Relaxed structures from a DFT study of Pt on Cu's site at the 1/2⟨110⟩ edge dislocation in Cu (Fm-3m)

They can include metastable forms and reference structures, such as a clean host or a free molecule. Learned potentials proposed many of the starting structures, and made any amorphous part.

The defect in the dipole's cell (Cu743Pt), relaxed in PBEsol with the first 502 atoms held:
744
Lattice="39.2928 0 0 0.0652 24.6673 2.1821 0 0 8.7284" pbc="T T T"
Cu 12.999 1.242 0.629
Cu 15.63 1.194 0.639
Cu 18.799 7.198 0.646
Cu 26.096 0.787 0.714
Cu 28.706 0.751 0.716
Cu 31.32 0.75 0.717
Cu 33.928 0.782 0.716
Cu 23.487 0.863 0.704
Cu 36.534 0.855 0.705
Cu 20.872 0.974 0.684
Cu 39.145 0.963 0.687
Cu 18.251 1.096 0.66
Cu 4.413 7.314 0.707
Cu 16.393 7.328 0.745
Cu 6.801 7.376 0.841
Cu 14.007 7.36 0.882
Cu 9.194 7.347 0.952
Cu 11.606 7.337 0.968
Cu 11.69 3.262 1.247
Cu 1.09 3.043 1.344
Cu 19.637 3.057 1.338
Cu 3.714 3.163 1.313
Cu 6.355 3.248 1.277
Cu 14.358 3.248 1.267
Cu 17.007 3.177 1.303
Cu 9.016 3.266 1.251
Cu 25.071 9.005 1.345
Cu 27.552 8.967 1.328
Cu 30.038 8.955 1.322
Cu 32.524 8.962 1.328
Cu 35.009 8.998 1.342
Cu 27.433 2.8 1.384
Cu 30.016 2.782 1.385
Cu 32.599 2.797 1.386
Cu 35.184 2.846 1.381
Cu 22.25 2.94 1.364
Cu 24.846 2.852 1.379
Cu 37.776 2.931 1.367
Cu 22.6 9.085 1.366
Cu 37.483 9.075 1.36
Cu 0.648 9.191 1.385
Cu 20.147 9.207 1.397
Cu 17.708 9.346 1.448
Cu 25.18 15.216 1.362
Cu 34.923 15.206 1.37
Cu 22.742 15.31 1.433
Cu 15.269 9.433 1.52
Cu 20.303 15.45 1.482
Cu 17.848 15.568 1.511
Cu 12.832 9.444 1.587
Cu 10.356 5.27 1.825
Cu 13.034 5.269 1.841
Cu 4.961 5.233 1.935
Cu 15.742 5.24 1.909
Cu 7.671 5.276 1.856
Cu 28.846 17.306 1.912
Cu 31.258 17.299 1.918
Cu 21.044 5.02 2.031
Cu 38.989 5.01 2.039
Cu 2.3 5.124 2.001
Cu 18.425 5.138 1.986
Cu 26.448 17.282 2.005
Cu 33.654 17.268 2.021
Cu 28.745 4.833 2.072
Cu 31.298 4.831 2.073
Cu 23.625 4.925 2.056
Cu 26.189 4.862 2.068
Cu 33.853 4.858 2.071
Cu 36.414 4.918 2.061
Cu 28.811 11.034 2.053
Cu 31.277 11.031 2.054
Cu 33.744 11.046 2.075
Cu 23.883 11.112 2.106
Cu 26.346 11.054 2.075
Cu 36.209 11.102 2.103
Cu 21.429 11.22 2.137
Cu 24.061 17.325 2.143
Cu 18.982 11.357 2.171
Cu 16.533 11.468 2.212
Cu 21.652 17.459 2.234
Cu 27.432 23.404 2.246
Cu 30.076 23.39 2.249
Cu 32.718 23.4 2.246
Cu 24.803 23.457 2.235
Cu 35.344 23.451 2.234
Cu 22.181 23.559 2.213
Cu 19.561 23.681 2.189
Cu 16.947 23.789 2.17
Cu 19.193 17.585 2.266
Cu 14.316 1.224 2.814
Cu 16.941 1.15 2.831
Cu 24.998 6.94 2.784
Cu 27.512 6.899 2.781
Cu 30.03 6.886 2.78
Cu 32.547 6.896 2.782
Cu 35.064 6.934 2.784
Cu 22.495 7.017 2.787
Cu 37.572 7.008 2.784
Cu 0.765 7.115 2.794
Cu 20.02 7.13 2.805
Cu 3.209 7.248 2.841
Cu 25.143 13.148 2.826
Cu 27.597 13.119 2.782
Cu 30.048 13.114 2.764
Cu 32.5 13.112 2.784
Cu 34.956 13.138 2.828
Cu 30.013 0.746 2.898
Cu 24.791 0.82 2.893
Cu 27.4 0.765 2.898
Cu 32.625 0.761 2.899
Cu 35.231 0.814 2.894
Cu 22.18 0.915 2.877
Cu 37.838 0.906 2.879
Cu 19.562 1.036 2.854
Cu 17.591 7.269 2.869
Cu 22.69 13.235 2.871
Cu 20.244 13.369 2.907
Cu 17.794 13.494 2.938
Cu 5.608 7.36 2.953
Cu 15.2 7.36 2.996
Cu 20.692 19.578 3.042
Cu 18.099 19.684 3.009
Cu 12.81 7.347 3.118
Cu 7.995 7.365 3.088
Cu 23.334 19.458 3.099
Cu 10.399 7.336 3.155
Cu 26.039 19.384 3.182
Cu 28.735 19.375 3.229
Cu 31.409 19.37 3.226
Cu 34.108 19.375 3.173
Cu 7.683 3.263 3.444
Cu 10.353 3.264 3.428
Cu 13.026 3.259 3.437
Cu 20.946 2.996 3.534
Cu 39.077 2.984 3.539
Cu 2.4 3.104 3.512
Cu 18.324 3.12 3.504
Cu 5.032 3.214 3.477
Cu 15.685 3.222 3.467
Cu 23.833 9.04 3.537
Cu 26.311 8.982 3.518
Cu 28.795 8.958 3.506
Cu 31.281 8.956 3.506
Cu 33.767 8.975 3.517
Cu 36.248 9.031 3.533
Cu 26.4 15.2 3.506
Cu 28.835 15.202 3.456
Cu 31.267 15.197 3.458
Cu 33.703 15.189 3.514
Cu 26.14 2.821 3.565
Cu 28.725 2.787 3.567
Cu 31.308 2.786 3.568
Cu 33.891 2.817 3.567
Cu 23.549 2.892 3.555
Cu 36.479 2.884 3.558
Cu 21.371 9.142 3.562
Cu 38.715 9.129 3.553
Cu 18.926 9.278 3.602
Cu 36.143 15.245 3.589
Cu 23.96 15.253 3.582
Cu 21.523 15.38 3.643
Cu 14.05 9.445 3.74
Cu 16.489 9.4 3.664
Cu 19.077 15.513 3.68
Cu 16.613 15.611 3.704
Cu 22.108 21.536 3.732
Cu 19.487 21.659 3.703
Cu 16.885 21.76 3.683
Cu 24.745 21.429 3.769
Cu 27.402 21.386 3.801
Cu 30.075 21.38 3.811
Cu 32.746 21.379 3.798
Cu 35.399 21.422 3.766
Cu 9.018 5.274 4.016
Cu 11.693 5.269 4.009
Cu 17.093 5.196 4.133
Cu 6.315 5.265 4.074
Cu 14.385 5.262 4.051
Cu 27.644 17.294 4.13
Cu 30.053 17.308 4.084
Cu 32.459 17.282 4.141
Cu 24.909 4.889 4.246
Cu 35.132 4.884 4.25
Cu 22.338 4.968 4.228
Cu 37.699 4.961 4.234
Cu 0.993 5.065 4.204
Cu 19.741 5.077 4.194
Cu 3.622 5.183 4.154
Cu 27.579 11.041 4.244
Cu 30.044 11.031 4.232
Cu 32.511 11.035 4.245
Cu 27.468 4.844 4.253
Cu 30.021 4.828 4.255
Cu 32.575 4.841 4.255
Cu 25.114 11.077 4.273
Cu 34.978 11.068 4.271
Cu 37.438 11.149 4.3
Cu 22.654 11.16 4.304
Cu 20.205 11.288 4.336
Cu 25.255 17.287 4.257
Cu 34.846 17.277 4.274
Cu 15.642 23.831 4.346
Cu 17.758 11.419 4.373
Cu 15.305 11.501 4.418
Cu 22.862 17.388 4.38
Cu 20.428 17.526 4.438
Cu 26.115 23.425 4.424
Cu 28.753 23.394 4.43
Cu 31.399 23.391 4.43
Cu 34.033 23.419 4.424
Cu 23.492 23.503 4.407
Cu 36.653 23.495 4.406
Cu 20.87 23.62 4.383
Cu 18.253 23.739 4.361
Cu 17.949 17.636 4.453
Cu 20.872 0.974 5.048
Cu 18.251 1.096 5.024
Cu 12.999 1.242 4.993
Cu 15.63 1.194 5.003
Cu 26.254 6.915 4.964
Cu 28.771 6.889 4.962
Cu 31.288 6.888 4.963
Cu 33.806 6.911 4.966
Cu 23.744 6.974 4.967
Cu 36.32 6.966 4.966
Cu 21.253 7.069 4.975
Cu 38.819 7.058 4.969
Cu 1.993 7.179 4.992
Cu 18.799 7.198 5.011
Cu 26.37 13.128 4.984
Cu 28.823 13.116 4.951
Cu 31.274 13.112 4.952
Cu 33.728 13.119 4.987
Cu 23.916 13.183 5.031
Cu 36.183 13.174 5.033
Cu 26.096 0.787 5.079
Cu 28.706 0.751 5.08
Cu 31.32 0.75 5.081
Cu 33.928 0.782 5.08
Cu 23.487 0.863 5.068
Cu 36.534 0.855 5.07
Cu 39.145 0.963 5.051
Cu 4.413 7.314 5.071
Cu 16.393 7.328 5.109
Cu 21.467 13.3 5.072
Cu 19.02 13.436 5.105
Cu 16.565 13.54 5.136
Cu 6.801 7.376 5.206
Cu 14.007 7.36 5.246
Cu 22.005 19.517 5.248
Cu 19.391 19.634 5.205
Cu 16.812 19.727 5.182
Cu 9.194 7.347 5.316
Cu 11.606 7.337 5.332
Cu 24.681 19.411 5.322
Cu 35.464 19.403 5.313
Cu 27.392 19.376 5.395
Cu 30.071 19.374 5.415
Cu 32.754 19.367 5.389
Cu 6.355 3.248 5.641
Cu 14.358 3.248 5.632
Cu 9.016 3.266 5.615
Cu 11.69 3.262 5.612
Cu 30.051 15.202 5.632
Cu 27.433 2.8 5.749
Cu 35.184 2.846 5.746
Cu 22.25 2.94 5.728
Cu 24.846 2.852 5.743
Cu 37.776 2.931 5.731
Cu 1.09 3.043 5.708
Cu 19.637 3.057 5.702
Cu 3.714 3.163 5.677
Cu 17.007 3.177 5.668
Cu 25.071 9.005 5.709
Cu 27.552 8.967 5.693
Cu 30.038 8.955 5.686
Cu 32.524 8.962 5.692
Cu 35.009 8.998 5.707
Cu 22.6 9.085 5.73
Cu 37.483 9.075 5.724
Cu 25.18 15.216 5.727
Cu 27.619 15.199 5.657
Cu 32.484 15.189 5.662
Cu 34.923 15.206 5.734
Cu 30.016 2.782 5.75
Cu 32.599 2.797 5.75
Cu 0.648 9.191 5.75
Cu 20.147 9.207 5.761
Cu 17.708 9.346 5.812
Cu 22.742 15.31 5.798
Cu 20.303 15.45 5.846
Cu 15.269 9.433 5.884
Cu 17.848 15.568 5.875
Cu 23.424 21.477 5.933
Cu 20.795 21.598 5.898
Cu 18.184 21.713 5.874
Cu 12.832 9.444 5.951
Cu 26.071 21.399 5.969
Cu 28.737 21.382 5.991
Cu 31.411 21.378 5.99
Cu 34.075 21.391 5.966
Cu 7.671 5.276 6.22
Cu 10.356 5.27 6.189
Cu 13.034 5.268 6.205
Cu 18.425 5.138 6.35
Cu 4.961 5.233 6.299
Cu 15.742 5.24 6.273
Cu 28.846 17.306 6.276
Cu 31.258 17.299 6.282
Cu 28.745 4.833 6.436
Cu 31.298 4.831 6.437
Cu 23.625 4.925 6.421
Cu 26.189 4.862 6.432
Cu 33.853 4.858 6.435
Cu 36.414 4.918 6.425
Cu 21.044 5.02 6.395
Cu 38.989 5.01 6.403
Cu 2.3 5.124 6.365
Cu 28.811 11.034 6.417
Cu 31.277 11.031 6.418
Cu 33.744 11.046 6.439
Cu 26.346 11.054 6.439
Cu 26.448 17.282 6.369
Cu 33.654 17.268 6.385
Cu 23.883 11.112 6.471
Cu 36.209 11.102 6.468
Cu 21.429 11.22 6.501
Cu 18.982 11.357 6.535
Cu 24.061 17.325 6.507
Cu 16.947 23.789 6.534
Cu 16.533 11.468 6.577
Cu 21.652 17.459 6.599
Cu 19.193 17.585 6.631
Cu 27.432 23.404 6.61
Cu 30.076 23.39 6.613
Cu 32.718 23.4 6.61
Cu 24.803 23.457 6.599
Cu 35.344 23.451 6.598
Cu 22.181 23.559 6.577
Cu 19.561 23.681 6.553
Cu 24.998 6.94 7.148
Cu 27.512 6.899 7.145
Cu 30.03 6.886 7.144
Cu 32.547 6.896 7.146
Cu 35.064 6.934 7.148
Cu 37.572 7.008 7.148
Cu 27.597 13.119 7.146
Cu 30.049 13.114 7.128
Cu 32.5 13.112 7.148
Cu 22.18 0.915 7.241
Cu 37.838 0.906 7.243
Cu 19.562 1.036 7.218
Cu 14.316 1.224 7.178
Cu 16.941 1.15 7.195
Cu 22.495 7.017 7.151
Cu 0.765 7.115 7.157
Cu 20.02 7.13 7.168
Cu 3.209 7.248 7.204
Cu 17.591 7.269 7.233
Cu 25.143 13.148 7.19
Cu 34.956 13.138 7.192
Cu 22.69 13.235 7.235
Cu 30.013 0.746 7.262
Cu 24.791 0.82 7.256
Cu 27.4 0.765 7.262
Cu 32.625 0.761 7.263
Cu 35.231 0.814 7.258
Cu 5.608 7.36 7.316
Cu 20.244 13.369 7.271
Cu 17.794 13.494 7.303
Cu 15.2 7.36 7.36
Cu 20.692 19.578 7.406
Cu 18.099 19.684 7.374
Cu 10.399 7.336 7.519
Cu 12.809 7.347 7.482
Cu 7.995 7.365 7.452
Cu 26.039 19.384 7.546
Cu 34.108 19.375 7.537
Cu 23.334 19.458 7.463
Cu 28.735 19.375 7.593
Cu 31.409 19.37 7.59
Cu 5.032 3.214 7.841
Cu 15.685 3.222 7.83
Cu 7.683 3.263 7.808
Cu 10.353 3.264 7.792
Cu 13.026 3.259 7.801
Cu 28.835 15.202 7.82
Cu 31.267 15.197 7.823
Cu 26.14 2.821 7.929
Cu 28.725 2.787 7.931
Cu 31.308 2.786 7.932
Cu 33.891 2.817 7.931
Cu 23.549 2.892 7.919
Cu 36.479 2.884 7.921
Cu 20.946 2.996 7.898
Cu 39.077 2.984 7.902
Cu 2.4 3.104 7.875
Cu 18.324 3.12 7.868
Cu 23.833 9.04 7.901
Cu 26.311 8.982 7.882
Cu 28.795 8.958 7.869
Cu 31.281 8.956 7.869
Cu 33.767 8.975 7.881
Cu 36.248 9.031 7.896
Cu 21.371 9.142 7.926
Cu 38.715 9.129 7.917
Cu 26.4 15.2 7.871
Cu 33.703 15.189 7.878
Cu 23.96 15.253 7.947
Cu 18.926 9.278 7.965
Cu 16.489 9.4 8.028
Cu 36.143 15.245 7.954
Cu 21.523 15.379 8.007
Cu 19.077 15.513 8.045
Cu 16.885 21.76 8.048
Cu 14.05 9.445 8.104
Cu 16.613 15.611 8.069
Cu 24.745 21.429 8.134
Cu 35.399 21.422 8.13
Cu 22.108 21.536 8.097
Cu 19.487 21.659 8.067
Cu 27.402 21.386 8.165
Cu 30.075 21.38 8.176
Cu 32.746 21.379 8.162
Cu 6.315 5.265 8.438
Cu 9.018 5.274 8.38
Cu 11.693 5.269 8.373
Cu 14.385 5.262 8.414
Cu 30.053 17.308 8.448
Cu 3.622 5.183 8.518
Cu 17.093 5.196 8.497
Cu 27.644 17.294 8.494
Cu 32.459 17.282 8.506
Cu 27.468 4.844 8.616
Cu 30.021 4.828 8.618
Cu 32.575 4.841 8.619
Cu 24.909 4.889 8.609
Cu 35.132 4.884 8.613
Cu 22.338 4.968 8.592
Cu 37.699 4.961 8.597
Cu 0.993 5.065 8.568
Cu 19.741 5.077 8.558
Cu 27.579 11.041 8.608
Cu 30.044 11.031 8.596
Cu 32.511 11.035 8.608
Cu 25.114 11.077 8.637
Cu 34.978 11.068 8.635
Cu 25.255 17.287 8.622
Cu 34.846 17.277 8.638
Cu 37.438 11.149 8.663
Cu 22.654 11.16 8.668
Cu 20.205 11.288 8.699
Cu 17.758 11.419 8.737
Cu 22.862 17.388 8.744
Cu 20.87 23.62 8.748
Cu 18.253 23.739 8.725
Cu 15.642 23.831 8.711
Cu 15.305 11.501 8.782
Cu 20.428 17.526 8.803
Cu 17.949 17.636 8.818
Cu 26.115 23.425 8.789
Cu 28.753 23.394 8.795
Cu 31.399 23.391 8.795
Cu 34.033 23.419 8.789
Cu 23.492 23.503 8.771
Cu 36.653 23.495 8.771
Cu 26.254 6.915 9.328
Cu 28.771 6.889 9.326
Cu 31.288 6.888 9.327
Cu 33.806 6.911 9.329
Cu 23.744 6.974 9.331
Cu 36.32 6.966 9.33
Cu 21.253 7.069 9.338
Cu 38.819 7.058 9.332
Cu 26.37 13.128 9.349
Cu 28.823 13.116 9.315
Cu 31.274 13.112 9.317
Cu 1.993 7.179 9.356
Cu 33.728 13.119 9.352
Cu 23.916 13.183 9.396
Cu 36.183 13.174 9.398
Cu 21.467 13.3 9.436
Cu 19.02 13.436 9.47
Cu 16.565 13.54 9.501
Cu 16.812 19.727 9.546
Cu 22.005 19.517 9.613
Cu 19.391 19.634 9.57
Cu 24.681 19.411 9.687
Cu 35.464 19.403 9.677
Cu 27.392 19.376 9.76
Cu 30.071 19.374 9.78
Cu 32.754 19.367 9.753
Cu 27.619 15.199 10.022
Cu 30.051 15.202 9.997
Cu 32.484 15.189 10.027
Cu 18.184 21.713 10.239
Cu 26.071 21.399 10.334
Cu 34.075 21.391 10.331
Cu 23.424 21.477 10.297
Cu 20.795 21.598 10.263
Cu 28.737 21.382 10.356
Cu 31.411 21.378 10.355
Cu 5.088 1.187 0.64
Cu 7.713 1.243 0.627
Cu 10.354 1.254 0.625
Cu 2.469 1.083 0.663
Cu 3.089 9.328 1.432
Cu 37.359 15.303 1.438
Cu 5.526 9.429 1.501
Cu 0.504 15.439 1.485
Cu 2.958 15.558 1.512
Cu 5.433 15.634 1.543
Cu 15.378 15.643 1.531
Cu 12.898 15.679 1.546
Cu 10.4 9.442 1.608
Cu 7.967 9.452 1.575
Cu 7.925 15.675 1.558
Cu 10.414 15.688 1.552
Cu 38.664 11.207 2.132
Cu 1.817 11.34 2.164
Cu 4.265 11.46 2.206
Cu 36.038 17.319 2.158
Cu 38.45 17.452 2.243
Cu 37.961 23.551 2.214
Cu 1.285 23.671 2.191
Cu 3.899 23.78 2.168
Cu 6.506 23.86 2.153
Cu 9.114 23.894 2.155
Cu 11.73 23.896 2.159
Cu 14.34 23.864 2.161
Cu 6.721 11.517 2.255
Cu 9.175 11.531 2.289
Cu 11.627 11.527 2.291
Cu 14.079 11.518 2.259
Cu 1.615 17.576 2.27
Cu 4.11 17.67 2.274
Cu 6.636 17.729 2.273
Cu 14.194 17.732 2.275
Cu 16.702 17.678 2.273
Cu 9.167 17.756 2.275
Cu 11.683 17.756 2.277
Cu 3.778 1.14 2.833
Cu 6.399 1.222 2.814
Cu 9.032 1.253 2.807
Cu 11.678 1.252 2.808
Cu 1.16 1.023 2.857
Cu 37.407 13.225 2.871
Cu 0.558 13.356 2.906
Cu 3.006 13.48 2.937
Cu 5.468 13.564 2.973
Cu 7.938 13.601 3.001
Cu 10.407 13.609 3.007
Cu 12.872 13.603 2.996
Cu 15.335 13.571 2.969
Cu 0.143 19.568 3.039
Cu 2.73 19.676 3.008
Cu 5.301 19.759 2.977
Cu 7.869 19.805 2.97
Cu 10.425 19.818 2.985
Cu 12.976 19.804 2.987
Cu 15.532 19.761 2.994
Cu 36.804 19.451 3.092
Cu 1.869 9.259 3.587
Cu 4.306 9.387 3.644
Cu 38.575 15.37 3.647
Cu 6.747 9.448 3.721
Cu 1.727 15.501 3.682
Cu 4.189 15.597 3.704
Cu 6.679 15.657 3.724
Cu 9.175 15.68 3.732
Cu 11.658 15.685 3.732
Cu 14.139 15.665 3.721
Cu 38.03 21.528 3.732
Cu 1.352 21.65 3.703
Cu 3.955 21.753 3.678
Cu 6.545 21.83 3.661
Cu 14.298 21.829 3.675
Cu 9.13 21.859 3.666
Cu 11.715 21.86 3.672
Cu 9.184 9.446 3.779
Cu 11.616 9.44 3.786
Cu 0.594 11.272 4.329
Cu 5.202 23.828 4.341
Cu 7.81 23.885 4.334
Cu 10.421 23.899 4.339
Cu 13.034 23.883 4.341
Cu 3.039 11.403 4.366
Cu 5.491 11.491 4.411
Cu 37.238 17.383 4.391
Cu 0.38 17.516 4.443
Cu 5.355 17.702 4.421
Cu 7.92 17.745 4.422
Cu 39.27 23.61 4.384
Cu 2.594 23.728 4.36
Cu 7.949 11.522 4.456
Cu 10.402 11.526 4.476
Cu 12.852 11.524 4.461
Cu 2.856 17.625 4.451
Cu 12.94 17.747 4.458
Cu 15.449 17.71 4.456
Cu 10.429 17.757 4.455
Cu 2.468 1.085 5.028
Cu 5.088 1.188 5.004
Cu 7.714 1.244 4.992
Cu 10.355 1.256 4.99
Cu 38.629 13.288 5.072
Cu 1.78 13.421 5.104
Cu 4.234 13.524 5.136
Cu 6.585 19.816 5.139
Cu 6.703 13.577 5.166
Cu 9.175 13.601 5.187
Cu 11.641 13.607 5.187
Cu 14.104 13.592 5.167
Cu 38.129 19.509 5.244
Cu 1.44 19.624 5.203
Cu 4.015 19.722 5.173
Cu 9.149 19.817 5.16
Cu 11.7 19.813 5.168
Cu 14.251 19.786 5.172
Cu 3.088 9.326 5.795
Cu 37.358 15.303 5.804
Cu 0.501 15.438 5.848
Cu 7.841 21.857 5.847
Cu 5.526 9.428 5.865
Cu 7.967 9.45 5.939
Cu 2.952 15.553 5.877
Cu 5.417 15.6 5.888
Cu 7.941 15.642 5.904
Cu 15.379 15.643 5.896
Cu 10.42 15.684 5.918
Cu 12.9 15.678 5.91
Cu 36.716 21.47 5.93
Cu 39.34 21.59 5.898
Cu 2.655 21.705 5.872
Cu 5.247 21.803 5.852
Cu 13.006 21.848 5.855
Cu 15.591 21.8 5.86
Cu 10.423 21.865 5.852
Cu 10.401 9.439 5.973
Cu 38.664 11.207 6.496
Cu 1.818 11.341 6.529
Cu 36.037 17.319 6.522
Cu 3.896 23.785 6.533
Cu 6.506 23.864 6.519
Cu 9.117 23.9 6.519
Cu 11.728 23.896 6.522
Cu 14.339 23.863 6.525
Cu 4.264 11.454 6.57
Cu 6.721 11.512 6.618
Cu 14.078 11.518 6.624
Cu 38.448 17.452 6.607
Cu 1.61 17.575 6.634
Cu 4.074 17.67 6.637
Pt 6.635 17.733 6.639
Cu 14.195 17.732 6.639
Cu 16.702 17.677 6.637
Cu 9.201 17.756 6.64
Cu 11.686 17.756 6.641
Cu 37.962 23.55 6.577
Cu 1.287 23.67 6.554
Cu 9.177 11.525 6.653
Cu 11.626 11.528 6.655
Cu 1.159 1.025 7.222
Cu 3.778 1.14 7.198
Cu 6.399 1.222 7.178
Cu 9.032 1.253 7.173
Cu 11.679 1.253 7.174
Cu 37.407 13.226 7.235
Cu 0.559 13.357 7.271
Cu 3.009 13.482 7.303
Cu 5.468 13.556 7.336
Cu 15.335 13.572 7.334
Cu 10.433 19.823 7.348
Cu 7.939 13.592 7.364
Cu 10.405 13.611 7.373
Cu 12.871 13.604 7.361
Cu 0.139 19.569 7.405
Cu 2.721 19.68 7.371
Cu 5.276 19.79 7.363
Cu 7.891 19.842 7.356
Cu 12.979 19.805 7.352
Cu 15.533 19.761 7.357
Cu 36.803 19.451 7.455
Cu 1.87 9.259 7.952
Cu 4.307 9.387 8.01
Cu 38.578 15.372 8.011
Cu 1.729 15.504 8.047
Cu 3.945 21.762 8.046
Cu 6.544 21.836 8.033
Cu 14.299 21.829 8.039
Cu 9.138 21.87 8.034
Cu 11.719 21.863 8.037
Cu 6.747 9.448 8.087
Cu 9.184 9.446 8.145
Cu 4.193 15.601 8.073
Cu 6.679 15.627 8.114
Cu 9.171 15.684 8.103
Cu 11.656 15.687 8.097
Cu 14.137 15.666 8.086
Cu 38.029 21.529 8.096
Cu 1.348 21.652 8.068
Cu 11.616 9.441 8.151
Cu 0.595 11.273 8.694
Cu 3.041 11.405 8.731
Cu 39.269 23.611 8.748
Cu 2.59 23.732 8.726
Cu 5.201 23.83 8.706
Cu 7.811 23.887 8.7
Cu 10.424 23.903 8.705
Cu 13.036 23.885 8.706
Cu 5.492 11.493 8.777
Cu 7.949 11.524 8.822
Cu 10.401 11.529 8.841
Cu 12.851 11.525 8.825
Cu 37.238 17.383 8.756
Cu 0.379 17.518 8.809
Cu 2.855 17.628 8.823
Cu 12.94 17.748 8.823
Cu 15.449 17.71 8.82
Cu 10.429 17.76 8.827
Cu 5.353 17.705 8.855
Cu 7.92 17.748 8.856
Cu 38.63 13.289 9.436
Cu 1.783 13.423 9.469
Cu 4.238 13.532 9.501
Cu 6.703 13.584 9.537
Cu 14.103 13.592 9.53
Cu 4.009 19.725 9.545
Cu 6.585 19.787 9.529
Cu 9.155 19.82 9.531
Cu 11.703 19.816 9.533
Cu 14.254 19.788 9.536
Cu 9.171 13.61 9.553
Cu 11.638 13.61 9.551
Cu 38.126 19.509 9.609
Cu 1.438 19.626 9.569
Cu 2.651 21.707 10.239
Cu 5.249 21.795 10.213
Cu 7.839 21.848 10.208
Cu 13.008 21.85 10.22
Cu 15.591 21.8 10.225
Cu 10.427 21.866 10.218
Cu 36.715 21.47 10.295
Cu 39.338 21.591 10.263
